Relaxed structures from a DFT study of As substituting for Si at the coincidence interface of Si-terminated CoSi2(111) with Si-terminated 3C-SiC(111)

They can include metastable forms and reference structures, such as a clean host or a free molecule. Learned potentials proposed many of the starting structures, and made any amorphous part.

A periodic cell (AsC52Co36Si123), relaxed in r2SCAN with the first 53 atoms held:
212
Lattice="11.2757 0 0 -5.6379 9.765 0 0 0 22.6216" pbc="T T T"
Co 0.56 2.131 0.224
Co 3.724 2.077 0.18
Co 7.621 2.184 0.18
Co 5.58 5.506 0.18
Co -4.067 8.218 0.224
Co 3.518 9.182 0.224
Co -1.726 5.23 0.847
Co 1.977 5.653 0.847
Co -0.24 8.648 0.847
Si 2.005 0.775 1.145
Si 9.608 1.346 1.145
Si 5.312 7.645 1.145
Si 5.624 1.184 1.162
Si 0.259 4.25 1.183
Si 3.857 4.306 1.162
Si 7.444 4.276 1.162
Si -2.081 7.419 1.183
Si 1.834 7.861 1.183
Si 0.004 0 19.827
Si 6.062 1.487 19.945
Si 0.769 2.977 19.949
Si 3.901 3.776 19.945
Si 6.963 4.503 19.945
Si -3.438 7.615 19.949
Si 2.681 8.939 19.949
Si 2.999 0.852 20.002
Si 9.044 2.169 20.002
Si -1.332 5.279 19.962
Si 1.738 5.97 19.962
Si 4.882 6.745 20.002
Si -0.395 8.283 19.962
C -0.994 3.494 20.524
C 2.13 4.197 20.493
C -3.062 5.826 20.493
C 3.115 7.154 20.524
C -2.11 8.883 20.524
C 0.944 9.508 20.493
C 9.593 0.386 20.564
C 1.181 1.268 20.564
C 4.352 2.074 20.629
C 7.309 2.729 20.629
C 5.264 4.963 20.629
C 0.004 6.51 20.604
C 6.151 8.112 20.564
Si 5.642 3.255 22.177
Si 0.004 0 22.281
Si 2.08 3.745 22.298
Si -3.429 6.095 22.298
Si 1.361 9.69 22.298
Si -1.45 3.329 22.35
Si 3.486 6.842 22.35
Si -2.024 9.36 22.35
Si 0.004 6.51 22.529
Si 0.16 2.145 2.624
Si 3.751 2.146 2.61
Si 7.555 2.177 2.61
Si 5.627 5.455 2.611
Si -3.857 8.564 2.622
Si 3.714 8.833 2.624
Si 1.881 5.374 2.995
Si -1.917 5.469 2.994
Si 0.063 8.71 2.993
Co 1.936 0.973 3.409
Co 5.674 1.133 3.435
Co 9.479 1.192 3.41
Co 3.787 4.299 3.436
Co 7.478 4.351 3.434
Co 5.52 7.613 3.41
Co -0.03 4.311 3.455
Co 1.937 7.588 3.457
Co -1.884 7.655 3.453
Si 0.007 0.004 4.293
Si 3.795 0.036 4.314
Si 7.596 0.067 4.255
Si 1.904 3.169 4.254
Si 5.648 3.263 4.251
Si 9.368 3.272 4.314
Si 0.008 6.519 4.316
Si 3.776 6.478 4.316
Si 7.438 6.547 4.255
Si 1.874 1.059 5.759
Si 5.641 1.086 5.76
Si 9.444 1.105 5.76
Si 0.02 4.348 5.775
Si 7.543 4.349 5.763
Si 3.765 4.362 5.766
Si -1.883 7.599 5.771
Si 1.891 7.617 5.776
Si 5.62 7.629 5.759
Co 7.53 0.01 6.545
Co 1.883 3.264 6.541
Co 5.653 3.264 6.519
Co -3.748 6.523 6.546
Co -1.826 3.273 6.586
Co 0.01 6.527 6.574
Co 3.745 6.548 6.591
Co -1.884 9.741 6.587
Co 0.009 0.009 6.653
Si 3.774 2.17 7.219
Si 7.546 2.196 7.226
Si 5.634 5.445 7.243
Si 0.047 2.175 7.411
Si -1.86 5.434 7.359
Si 1.889 5.438 7.36
Si -3.776 8.659 7.399
Si 0.007 8.691 7.362
Si 3.764 8.714 7.4
Si 7.502 0.011 8.8
Si -1.773 3.264 8.849
Si 1.947 3.302 8.824
Si 5.665 3.324 8.765
Si -3.72 6.46 8.825
Si 0.01 6.527 8.828
Si -1.96 9.671 8.831
Si 3.731 6.597 8.855
Si 0.016 0.013 8.964
Co 3.796 2.145 9.429
Co 7.585 2.197 9.444
Co 5.621 5.475 9.476
Co -1.785 5.387 9.779
Co 1.892 5.523 9.775
Co -0.071 8.65 9.785
Co 0.202 2.196 9.884
Co -3.828 8.524 9.878
Co 3.66 8.844 9.889
As 5.703 1.159 10.243
Si 3.793 4.301 10.158
Si 0.094 4.361 10.196
Si 7.48 4.357 10.163
Si -1.896 7.525 10.21
Si 1.838 7.662 10.2
Si 2.061 0.992 10.288
Si 9.446 1.284 10.282
Si 5.467 7.547 10.291
Si 0.765 2.94 12.329
Si -1.361 5.287 12.265
Si 1.741 5.934 12.265
Si -3.465 7.626 12.336
Si -0.379 8.282 12.282
Si 2.71 8.948 12.333
Si 3 0.792 12.469
Si 6.063 1.488 12.547
Si 9.083 2.2 12.46
Si 3.901 3.77 12.451
Si 6.953 4.505 12.452
Si 4.831 6.756 12.461
Si 5.639 9.759 12.618
C 0.004 6.502 12.925
C -0.931 3.511 13.004
C 2.125 4.196 12.989
C -3.058 5.822 12.992
C 3.062 7.197 13.006
C -2.128 8.809 13.014
C 0.935 9.495 12.997
C 9.551 0.466 13.11
C 1.267 1.254 13.114
C 4.326 2.018 13.074
C 7.364 2.736 13.073
C 5.227 5.002 13.07
C 6.096 8.031 13.113
Si 0.002 6.504 14.846
Si -0.89 3.516 14.902
Si 2.145 4.245 14.901
Si -3.028 5.783 14.903
Si 3.04 7.229 14.903
Si -2.144 8.775 14.909
Si 0.888 9.489 14.916
Si 9.537 0.479 14.989
Si 1.287 1.263 14.99
Si 4.328 2.01 14.966
Si 7.373 2.745 14.966
Si 5.217 5.007 14.956
Si 6.093 8.013 14.989
C 4.784 0.251 15.547
C 8.668 4.014 15.545
C 0.419 4.761 15.512
C 3.468 5.492 15.543
C -1.717 7.019 15.514
C 1.306 7.738 15.515
C 7.801 0.982 15.567
C -0.459 1.765 15.554
C 2.591 2.516 15.567
C 5.64 3.253 15.569
C 6.526 6.258 15.566
C 4.339 8.481 15.553
C -3.877 9.276 15.555
Si -0.461 1.76 17.434
Si 0.42 4.763 17.42
Si 3.48 5.513 17.449
Si -1.717 7.019 17.421
Si 1.306 7.741 17.422
Si 4.347 8.482 17.433
Si -3.879 9.284 17.434
Si 4.763 0.252 17.453
Si 7.797 0.967 17.459
Si 2.581 2.53 17.458
Si 5.641 3.254 17.452
Si 8.679 3.996 17.451
Si 6.543 6.264 17.457
C 0.826 3.012 18.048
C -3.436 7.544 18.048
C 2.619 8.969 18.048
C -5.635 9.764 17.974
C 3.024 0.795 18.082
C 6.058 1.498 18.062
C 9.078 2.218 18.081
C 3.911 3.771 18.061
C 6.953 4.493 18.062
C -1.303 5.268 18.056
C 1.731 5.997 18.056
C 4.82 6.748 18.081
C -0.418 8.26 18.057

A periodic cell (AsC52Co36Si123), relaxed in r2SCAN with the first 53 atoms held:
212
Lattice="11.2757 0 0 -5.6379 9.765 0 0 0 22.6216" pbc="T T T"
Co 0.56 2.131 0.224
Co 3.724 2.077 0.18
Co 7.621 2.184 0.18
Co 5.58 5.506 0.18
Co -4.067 8.218 0.224
Co 3.518 9.182 0.224
Co -1.726 5.23 0.847
Co 1.977 5.653 0.847
Co -0.24 8.648 0.847
Si 2.005 0.775 1.145
Si 9.608 1.346 1.145
Si 5.312 7.645 1.145
Si 5.624 1.184 1.162
Si 0.259 4.25 1.183
Si 3.857 4.306 1.162
Si 7.444 4.276 1.162
Si -2.081 7.419 1.183
Si 1.834 7.861 1.183
Si 0.004 0 19.827
Si 6.062 1.487 19.945
Si 0.769 2.977 19.949
Si 3.901 3.776 19.945
Si 6.963 4.503 19.945
Si -3.438 7.615 19.949
Si 2.681 8.939 19.949
Si 2.999 0.852 20.002
Si 9.044 2.169 20.002
Si -1.332 5.279 19.962
Si 1.738 5.97 19.962
Si 4.882 6.745 20.002
Si -0.395 8.283 19.962
C -0.994 3.494 20.524
C 2.13 4.197 20.493
C -3.062 5.826 20.493
C 3.115 7.154 20.524
C -2.11 8.883 20.524
C 0.944 9.508 20.493
C 9.593 0.386 20.564
C 1.181 1.268 20.564
C 4.352 2.074 20.629
C 7.309 2.729 20.629
C 5.264 4.963 20.629
C 0.004 6.51 20.604
C 6.151 8.112 20.564
Si 5.642 3.255 22.177
Si 0.004 0 22.281
Si 2.08 3.745 22.298
Si -3.429 6.095 22.298
Si 1.361 9.69 22.298
Si -1.45 3.329 22.35
Si 3.486 6.842 22.35
Si -2.024 9.36 22.35
Si 0.004 6.51 22.529
Si 0.168 2.139 2.622
Si 3.759 2.14 2.609
Si 7.564 2.171 2.609
Si 5.637 5.449 2.611
Si -3.849 8.561 2.623
Si 3.722 8.828 2.623
Si 1.895 5.365 2.993
Si -1.899 5.467 2.995
Si 0.078 8.7 2.991
Co 1.946 0.967 3.409
Co 5.685 1.122 3.434
Co 9.487 1.186 3.408
Co 3.8 4.292 3.436
Co 7.497 4.346 3.431
Co 5.53 7.606 3.408
Co -0.016 4.304 3.455
Co 1.951 7.578 3.458
Co -1.873 7.654 3.452
Si 1.916 3.161 4.249
Si 5.666 3.256 4.239
Si 3.807 0.03 4.314
Si 7.609 0.059 4.258
Si 9.385 3.262 4.316
Si 0.021 6.511 4.311
Si 3.79 6.469 4.316
Si 7.452 6.542 4.252
Si -5.621 9.761 4.286
Si 1.89 1.047 5.755
Si 5.666 1.076 5.759
Si 9.458 1.092 5.757
Si 0.036 4.335 5.77
Si 7.57 4.337 5.763
Si 3.789 4.355 5.76
Si -1.865 7.594 5.772
Si 1.908 7.606 5.771
Si 5.639 7.615 5.758
Co 1.904 3.255 6.537
Co 5.682 3.258 6.502
Co -3.726 6.511 6.541
Co -1.802 3.254 6.595
Co 0.025 6.51 6.566
Co 3.764 6.538 6.593
Co -1.865 9.739 6.592
Co -5.611 9.759 6.64
Co 1.913 9.76 6.551
Si 3.807 2.17 7.185
Si 7.563 2.182 7.239
Si 5.657 5.423 7.232
Si 1.905 5.44 7.347
Si 0.035 8.67 7.349
Si 0.071 2.155 7.405
Si -1.842 5.416 7.359
Si -3.747 8.648 7.401
Si 3.774 8.703 7.403
Si 7.49 0.005 8.832
Si 5.685 3.248 8.776
Si 1.95 3.355 8.797
Si -3.701 6.429 8.821
Si 0.027 6.506 8.821
Si -1.859 9.661 8.831
Si -1.741 3.235 8.859
Si 3.751 6.579 8.858
Si 5.641 9.727 8.916
Co 3.795 2.142 9.385
Co 5.638 5.431 9.45
Co 7.605 2.178 9.461
Co -1.76 5.354 9.785
Co 1.902 5.522 9.778
Co -3.799 8.475 9.846
Co -0.052 8.63 9.779
Co 0.245 2.151 9.894
Co 3.698 8.83 9.898
Si 5.703 1.137 10.146
Si 3.809 4.283 10.142
Si 0.118 4.327 10.213
Si 7.492 4.337 10.156
Si -1.871 7.493 10.201
Si 1.863 7.662 10.203
Si 9.47 1.27 10.3
Si 5.5 7.497 10.287
As 2.134 0.936 10.352
Si -1.367 5.293 12.262
Si 1.737 5.946 12.269
Si -3.475 7.624 12.33
Si -0.374 8.297 12.268
Si 2.697 8.954 12.344
Si 6.056 1.489 12.448
Si 0.754 2.97 12.362
Si 3.892 3.775 12.447
Si 6.948 4.505 12.446
Si 9.07 2.206 12.467
Si 4.826 6.765 12.46
Si 11.243 0.01 12.633
Si 2.997 0.794 12.559
C -0.003 6.51 12.922
C -0.943 3.519 13.016
C 2.122 4.209 12.998
C -3.066 5.827 12.989
C 3.059 7.204 13.01
C -2.137 8.809 13.013
C 0.93 9.503 12.994
C 9.528 0.476 13.131
C 1.252 1.267 13.124
C 4.32 2.025 13.068
C 7.35 2.739 13.066
C 5.22 5.007 13.063
C 6.088 8.047 13.106
Si -0.002 6.511 14.843
Si -0.9 3.523 14.91
Si 2.142 4.253 14.909
Si -3.035 5.786 14.901
Si 3.035 7.235 14.906
Si -2.149 8.774 14.914
Si 0.883 9.498 14.906
Si 9.524 0.485 15.001
Si 1.275 1.272 15.003
Si 4.328 2.015 14.963
Si 7.363 2.747 14.955
Si 5.21 5.011 14.952
Si 6.086 8.021 14.987
C 4.778 0.255 15.544
C 8.658 4.018 15.544
C 0.414 4.767 15.515
C 3.465 5.498 15.546
C -1.722 7.02 15.514
C 1.3 7.744 15.513
C 7.79 0.989 15.572
C -0.468 1.771 15.562
C 2.588 2.521 15.569
C 5.634 3.258 15.566
C 6.519 6.264 15.562
C 4.334 8.486 15.556
C -3.883 9.282 15.556
Si -0.466 1.764 17.439
Si 8.673 3.998 17.45
Si 0.417 4.767 17.422
Si -1.72 7.021 17.422
Si 1.303 7.745 17.421
Si 4.343 8.484 17.436
Si -3.882 9.286 17.436
Si 4.76 0.255 17.451
Si 7.791 0.97 17.46
Si 2.579 2.533 17.46
Si 5.637 3.257 17.45
Si 3.478 5.517 17.451
Si 6.539 6.267 17.455
C -0.001 0.001 17.976
C 0.823 3.015 18.049
C -3.439 7.546 18.047
C 2.616 8.972 18.048
C 3.022 0.797 18.082
C 6.053 1.501 18.063
C 9.073 2.22 18.083
C 3.909 3.773 18.062
C 6.949 4.496 18.061
C -1.307 5.269 18.057
C 1.729 6 18.057
C 4.817 6.751 18.082
C -0.421 8.262 18.056

A periodic cell (AsC52Co36Si123), relaxed in r2SCAN with the first 53 atoms held:
212
Lattice="11.2757 0 0 -5.6379 9.765 0 0 0 22.6216" pbc="T T T"
Co 0.56 2.131 0.224
Co 3.724 2.077 0.18
Co 7.621 2.184 0.18
Co 5.58 5.506 0.18
Co -4.067 8.218 0.224
Co 3.518 9.182 0.224
Co -1.726 5.23 0.847
Co 1.977 5.653 0.847
Co -0.24 8.648 0.847
Si 2.005 0.775 1.145
Si 9.608 1.346 1.145
Si 5.312 7.645 1.145
Si 5.624 1.184 1.162
Si 0.259 4.25 1.183
Si 3.857 4.306 1.162
Si 7.444 4.276 1.162
Si -2.081 7.419 1.183
Si 1.834 7.861 1.183
Si 0.004 0 19.827
Si 6.062 1.487 19.945
Si 0.769 2.977 19.949
Si 3.901 3.776 19.945
Si 6.963 4.503 19.945
Si -3.438 7.615 19.949
Si 2.681 8.939 19.949
Si 2.999 0.852 20.002
Si 9.044 2.169 20.002
Si -1.332 5.279 19.962
Si 1.738 5.97 19.962
Si 4.882 6.745 20.002
Si -0.395 8.283 19.962
C -0.994 3.494 20.524
C 2.13 4.197 20.493
C -3.062 5.826 20.493
C 3.115 7.154 20.524
C -2.11 8.883 20.524
C 0.944 9.508 20.493
C 9.593 0.386 20.564
C 1.181 1.268 20.564
C 4.352 2.074 20.629
C 7.309 2.729 20.629
C 5.264 4.963 20.629
C 0.004 6.51 20.604
C 6.151 8.112 20.564
Si 5.642 3.255 22.177
Si 0.004 0 22.281
Si 2.08 3.745 22.298
Si -3.429 6.095 22.298
Si 1.361 9.69 22.298
Si -1.45 3.329 22.35
Si 3.486 6.842 22.35
Si -2.024 9.36 22.35
Si 0.004 6.51 22.529
Si 0.098 2.179 2.632
Si 3.7 2.187 2.607
Si 7.503 2.213 2.605
Si 5.573 5.488 2.608
Si -3.906 8.593 2.621
Si 3.661 8.862 2.626
Si 1.772 5.443 2.996
Si -2.012 5.512 2.982
Si -0.034 8.786 2.994
Co 1.873 1.018 3.4
Co 5.616 1.208 3.437
Co 9.409 1.232 3.406
Co -0.124 4.349 3.434
Co 3.69 4.367 3.412
Co 7.394 4.382 3.44
Co 5.457 7.648 3.4
Co -1.96 7.694 3.467
Co 1.844 7.654 3.453
Si 1.82 3.229 4.247
Si 7.355 6.586 4.246
Si 3.732 0.095 4.288
Si 7.51 0.121 4.251
Si 11.212 0.051 4.253
Si 5.546 3.332 4.264
Si 9.274 3.32 4.313
Si 3.688 6.548 4.304
Si -0.083 6.566 4.306
Si 9.297 1.177 5.748
Si 5.508 7.702 5.749
Si 1.768 1.14 5.752
Si 5.532 1.188 5.755
Si -0.09 4.402 5.764
Si 3.661 4.445 5.759
Si 7.428 4.418 5.767
Si -1.981 7.668 5.776
Si 1.777 7.687 5.768
Co 3.663 0.065 6.539
Co 7.383 0.075 6.542
Co 1.787 3.342 6.533
Co 5.534 3.366 6.541
Co 7.414 6.597 6.523
Co 11.137 0.11 6.576
Co 9.321 3.339 6.584
Co -0.091 6.578 6.558
Co 3.632 6.628 6.581
Si 7.416 2.264 7.24
Si 3.665 2.245 7.253
Si -1.983 5.51 7.343
Si 5.512 5.535 7.287
Si -3.885 8.774 7.29
Si -0.067 2.271 7.394
Si 1.787 5.514 7.366
Si -0.144 8.737 7.364
Si 3.622 8.807 7.378
Si 3.59 0.086 8.781
Si 7.257 0.086 8.811
Si 1.824 3.405 8.824
Si 5.527 3.419 8.818
Si -0.098 6.57 8.801
Si 7.383 6.582 8.777
Si 3.59 6.717 8.849
Si 11.063 0.175 8.875
Si -1.924 3.349 8.852
Co 3.677 2.258 9.485
Co 7.399 2.265 9.454
Co 5.477 5.649 9.553
Co -4.036 8.795 9.554
Co -1.931 5.473 9.683
Co 0.072 2.315 9.83
Co 1.789 5.605 9.803
Co -0.314 8.663 9.838
Co 3.447 8.936 9.804
Si 5.545 1.176 10.171
Si 3.692 4.403 10.191
Si 7.342 4.45 10.17
Si -0.056 4.466 10.225
Si 1.652 7.755 10.215
Si 5.333 7.79 10.244
Si 1.921 1.118 10.276
Si 9.306 1.384 10.272
As -2.296 7.596 10.383
Si 0.792 2.907 12.343
Si 1.764 5.921 12.254
Si -0.335 8.306 12.297
Si 2.729 8.938 12.322
Si -1.284 5.219 12.36
Si 4.887 6.713 12.419
Si 3.018 0.785 12.465
Si 6.094 1.469 12.461
Si 9.127 2.161 12.482
Si 3.917 3.746 12.456
Si 7.001 4.459 12.484
Si -5.542 9.678 12.501
Si -3.329 7.498 12.567
C 0.032 6.5 12.939
C -0.886 3.461 13.048
C 2.141 4.18 12.993
C 3.108 7.175 12.975
C 0.975 9.49 13.012
C 9.626 0.41 13.071
C 1.296 1.223 13.117
C 4.354 1.998 13.066
C 7.403 2.699 13.082
C 5.264 4.969 13.068
C -2.977 5.722 13.085
C 6.191 7.952 13.101
C -2.079 8.81 13.065
Si -0.856 3.48 14.934
Si 2.166 4.226 14.903
Si 0.031 6.495 14.862
Si 3.075 7.208 14.882
Si -2.107 8.774 14.948
Si 0.923 9.482 14.914
Si 9.584 0.444 14.956
Si 1.313 1.24 14.981
Si 4.356 1.993 14.959
Si 7.402 2.713 14.969
Si 5.244 4.984 14.959
Si -2.984 5.727 14.973
Si 6.138 7.976 14.984
C 0.442 4.746 15.522
C 3.492 5.474 15.538
C -1.688 7.004 15.538
C 1.34 7.725 15.511
C 4.379 8.451 15.538
C 4.821 0.244 15.564
C 7.844 0.958 15.564
C -0.428 1.732 15.56
C 2.615 2.498 15.566
C 5.666 3.232 15.569
C 8.7 3.97 15.582
C 6.558 6.226 15.583
C -3.85 9.257 15.562
Si -0.443 1.741 17.436
Si 0.436 4.753 17.426
Si 3.495 5.502 17.446
Si -1.698 7.011 17.436
Si 1.326 7.731 17.42
Si 4.367 8.466 17.425
Si -3.864 9.272 17.438
Si 4.784 0.246 17.46
Si 7.821 0.952 17.454
Si 2.597 2.519 17.455
Si 5.656 3.242 17.452
Si 8.697 3.972 17.472
Si 6.559 6.248 17.467
C 0.839 3 18.049
C 2.638 8.957 18.046
C -5.621 9.749 17.978
C 3.038 0.786 18.084
C 6.078 1.489 18.064
C 9.095 2.2 18.091
C 3.924 3.761 18.062
C 6.967 4.479 18.069
C -1.289 5.257 18.065
C 1.745 5.988 18.058
C 4.833 6.737 18.083
C -3.423 7.534 18.054
C -0.4 8.254 18.062

A periodic cell (AsC52Co36Si123), relaxed in r2SCAN with the first 53 atoms held:
212
Lattice="11.2757 0 0 -5.6379 9.765 0 0 0 22.6216" pbc="T T T"
Co 0.56 2.131 0.224
Co 3.724 2.077 0.18
Co 7.621 2.184 0.18
Co 5.58 5.506 0.18
Co -4.067 8.218 0.224
Co 3.518 9.182 0.224
Co -1.726 5.23 0.847
Co 1.977 5.653 0.847
Co -0.24 8.648 0.847
Si 2.005 0.775 1.145
Si 9.608 1.346 1.145
Si 5.312 7.645 1.145
Si 5.624 1.184 1.162
Si 0.259 4.25 1.183
Si 3.857 4.306 1.162
Si 7.444 4.276 1.162
Si -2.081 7.419 1.183
Si 1.834 7.861 1.183
Si 0.004 0 19.827
Si 6.062 1.487 19.945
Si 0.769 2.977 19.949
Si 3.901 3.776 19.945
Si 6.963 4.503 19.945
Si -3.438 7.615 19.949
Si 2.681 8.939 19.949
Si 2.999 0.852 20.002
Si 9.044 2.169 20.002
Si -1.332 5.279 19.962
Si 1.738 5.97 19.962
Si 4.882 6.745 20.002
Si -0.395 8.283 19.962
C -0.994 3.494 20.524
C 2.13 4.197 20.493
C -3.062 5.826 20.493
C 3.115 7.154 20.524
C -2.11 8.883 20.524
C 0.944 9.508 20.493
C 9.593 0.386 20.564
C 1.181 1.268 20.564
C 4.352 2.074 20.629
C 7.309 2.729 20.629
C 5.264 4.963 20.629
C 0.004 6.51 20.604
C 6.151 8.112 20.564
Si 5.642 3.255 22.177
Si 0.004 0 22.281
Si 2.08 3.745 22.298
Si -3.429 6.095 22.298
Si 1.361 9.69 22.298
Si -1.45 3.329 22.35
Si 3.486 6.842 22.35
Si -2.024 9.36 22.35
Si 0.004 6.51 22.529
Si 0.155 2.141 2.627
Si 3.746 2.14 2.604
Si 7.555 2.17 2.605
Si 5.625 5.454 2.605
Si -3.854 8.562 2.627
Si 3.711 8.823 2.628
Si 1.864 5.37 2.99
Si -1.913 5.466 2.991
Si 0.058 8.689 2.99
Co 1.931 0.97 3.414
Co 5.671 1.117 3.413
Co 9.476 1.183 3.414
Co 3.776 4.298 3.413
Co 7.477 4.348 3.414
Co 5.519 7.611 3.414
Co -0.036 4.301 3.457
Co -1.889 7.647 3.456
Co 1.934 7.578 3.455
Si 7.588 0.055 4.242
Si 1.898 3.167 4.242
Si 5.642 3.253 4.192
Si 7.438 6.54 4.242
Si 3.792 0.027 4.298
Si 9.361 3.266 4.298
Si 0.003 6.509 4.318
Si 3.771 6.471 4.296
Si -5.634 9.764 4.268
Si 5.636 1.069 5.728
Si 7.54 4.342 5.729
Si 3.752 4.355 5.729
Si 1.877 1.058 5.774
Si 9.427 1.093 5.774
Si 0.011 4.329 5.776
Si -1.888 7.593 5.775
Si 1.888 7.606 5.775
Si 5.621 7.613 5.774
Co 5.644 3.255 6.445
Co 1.888 3.275 6.525
Co -3.737 6.497 6.525
Co 1.864 9.757 6.524
Co -1.851 3.275 6.566
Co 0.005 6.51 6.577
Co 3.734 6.52 6.566
Co -1.868 9.734 6.566
Co -5.633 9.764 6.566
Si 3.775 2.164 7.155
Si 7.524 2.179 7.157
Si 5.635 5.419 7.156
Si 0.036 2.146 7.382
Si -1.858 5.424 7.359
Si 1.877 5.438 7.359
Si -3.787 8.665 7.381
Si -0.001 8.666 7.359
Si 3.77 8.716 7.38
Si 5.642 3.256 8.711
Si 7.442 0.003 8.807
Si -1.771 3.264 8.82
Si 1.925 3.325 8.807
Si -3.714 6.439 8.807
Si 0.005 6.51 8.839
Si 3.704 6.595 8.819
Si -1.918 9.671 8.819
Co 3.804 2.164 9.351
Co 7.505 2.21 9.354
Co 5.617 5.393 9.353
Co 0.18 2.223 9.777
Co -1.782 5.358 9.794
Co 1.896 5.539 9.794
Co -3.795 8.502 9.777
Co -0.099 8.634 9.794
Co 3.632 8.806 9.775
Si 5.671 1.133 10.131
Si 3.79 4.29 10.131
Si 7.466 4.342 10.132
Si 2.18 1.058 10.24
Si 9.276 1.354 10.24
Si 0.115 4.346 10.232
Si 5.473 7.354 10.239
Si -1.924 7.497 10.231
Si 1.825 7.689 10.231
As 0.006 0 10.366
Si -1.357 5.283 12.275
Si 1.748 5.946 12.275
Si -0.379 8.303 12.276
Si 6.057 1.49 12.446
Si 0.779 2.983 12.391
Si 3.904 3.779 12.446
Si 6.963 4.499 12.446
Si -3.44 7.604 12.39
Si 2.671 8.947 12.391
Si 2.987 0.805 12.48
Si 9.092 2.183 12.48
Si 4.845 6.781 12.48
Si 0.004 0.001 12.67
C 0.004 6.511 12.926
C -0.932 3.511 13.025
C 2.141 4.22 13.012
C -3.049 5.806 13.012
C 3.069 7.201 13.024
C -2.126 8.821 13.024
C 0.919 9.508 13.012
C 9.534 0.452 13.142
C 1.267 1.287 13.143
C 4.325 2.025 13.058
C 7.366 2.731 13.057
C 5.234 5.012 13.058
C 6.124 8.029 13.142
Si 0.004 6.511 14.848
Si -0.891 3.516 14.918
Si 2.155 4.255 14.92
Si -3.025 5.776 14.919
Si 3.045 7.233 14.918
Si -2.143 8.784 14.918
Si 0.881 9.502 14.919
Si 9.524 0.476 15.003
Si 1.293 1.284 15.003
Si 4.332 2.015 14.955
Si 7.372 2.742 14.955
Si 5.221 5.011 14.955
Si 6.108 8.008 15.003
C 0.421 4.766 15.518
C -1.716 7.022 15.518
C 1.307 7.745 15.518
C 4.782 0.259 15.554
C 7.794 0.987 15.579
C -0.462 1.766 15.564
C 2.6 2.526 15.579
C 5.642 3.256 15.562
C 8.666 4.01 15.554
C 3.476 5.498 15.554
C 6.53 6.255 15.579
C 4.346 8.48 15.564
C -3.873 9.287 15.564
Si -0.461 1.761 17.439
Si 5.642 3.256 17.449
Si 0.421 4.766 17.424
Si -1.716 7.022 17.423
Si 1.306 7.744 17.424
Si 4.349 8.482 17.439
Si -3.877 9.288 17.439
Si 4.763 0.257 17.456
Si 7.794 0.97 17.463
Si 2.586 2.535 17.463
Si 8.678 3.994 17.455
Si 3.484 5.516 17.456
Si 6.545 6.262 17.463
C 0.004 0 17.979
C 3.025 0.799 18.087
C 6.056 1.501 18.066
C 9.077 2.218 18.087
C 0.827 3.014 18.051
C 3.915 3.774 18.066
C 6.954 4.492 18.066
C -1.303 5.269 18.059
C 1.732 6 18.059
C 4.823 6.75 18.087
C -3.436 7.546 18.051
C -0.418 8.263 18.059
C 2.62 8.972 18.051
